Relaxed point defects in AlZn2SiPSe4 (C2221)

Each is one defect in a periodic cell, named by the atoms that it adds and removes. Nearby atoms may have rearranged, and its site needn't be the most stable one. Unless it was free, the lattice is the bulk crystal's, which may come from another functional.

Si in place of one Zn atom (Al8P8Se32Si9Zn15, charge +1, atomic moments summing to 0.5 μB), relaxed in r2SCAN:
72
Lattice="11.0603 0 0 5.5301 0 10.6145 -2.7651 -13.8186 0" pbc="T T T"
Se -1.287 -8.36 0.067
Se 4.235 -8.341 0.062
P 6.937 -0.037 0.067
Se 1.413 -11.149 0.205
Se 6.877 -11.082 0.174
Si 8.263 -12.542 1.255
Al 2.76 -6.917 1.323
Al 8.294 -6.944 1.328
Zn -0.008 -4.072 1.339
Zn 5.544 -4.074 1.32
Si 8.302 -1.434 1.326
Zn 2.771 -1.291 1.323
Si 2.798 -12.542 1.391
Se 9.651 -11.151 2.44
Se 4.18 -11.082 2.477
Se 6.817 -8.359 2.593
Se 1.292 -8.347 2.583
P 9.661 -0.036 2.585
P 1.446 -13.814 2.678
Se 9.579 -5.455 2.711
Se 4.067 -5.442 2.711
Se 1.403 -2.711 2.826
Se 6.887 -2.612 2.899
Zn -0.017 -12.507 3.982
Zn 5.482 -12.518 3.981
Zn 8.275 -9.781 3.97
Zn 2.757 -9.726 3.991
Al 5.53 -6.877 3.98
Al 11.052 -6.889 3.981
Si 11.037 -1.326 3.957
Si 5.447 -1.248 4.085
Se 4.072 -2.735 5.148
Se 9.646 -2.726 5.105
Se 6.996 -5.454 5.246
Se 12.524 -5.459 5.242
P 4.071 -13.807 5.342
P 12.335 -0.008 5.273
Se 9.752 -8.374 5.356
Se 4.24 -8.34 5.376
Se 1.351 -11.085 5.488
Se 6.883 -11.14 5.495
Si 2.763 -12.492 6.63
Si 8.296 -12.547 6.635
Al 2.764 -6.918 6.638
Al 8.291 -6.942 6.627
Zn 5.537 -4.053 6.639
Zn 11.065 -4.066 6.634
Zn 8.331 -1.301 6.637
Zn 13.786 -1.301 6.624
Se 4.176 -11.088 7.774
Se 9.707 -11.136 7.773
P 1.459 -13.809 7.919
Se 6.831 -8.369 7.905
Se 12.351 -8.343 7.894
Se 9.585 -5.459 8.01
Se 4.07 -5.45 8.03
P 9.786 -0.013 7.99
Se 6.996 -2.731 8.126
Se 12.482 -2.726 8.163
Si 5.614 -1.244 9.181
Zn 5.547 -12.509 9.279
Zn 11.11 -12.518 9.28
Zn 8.314 -9.766 9.291
Zn 13.832 -9.732 9.272
Al 5.533 -6.889 9.287
Al 11.058 -6.874 9.284
Si 11.089 -1.326 9.309
Se 9.668 -2.715 10.438
Se 15.236 -2.609 10.37
P 4.089 -13.813 10.588
Se 12.54 -5.456 10.558
Se 6.987 -5.44 10.551
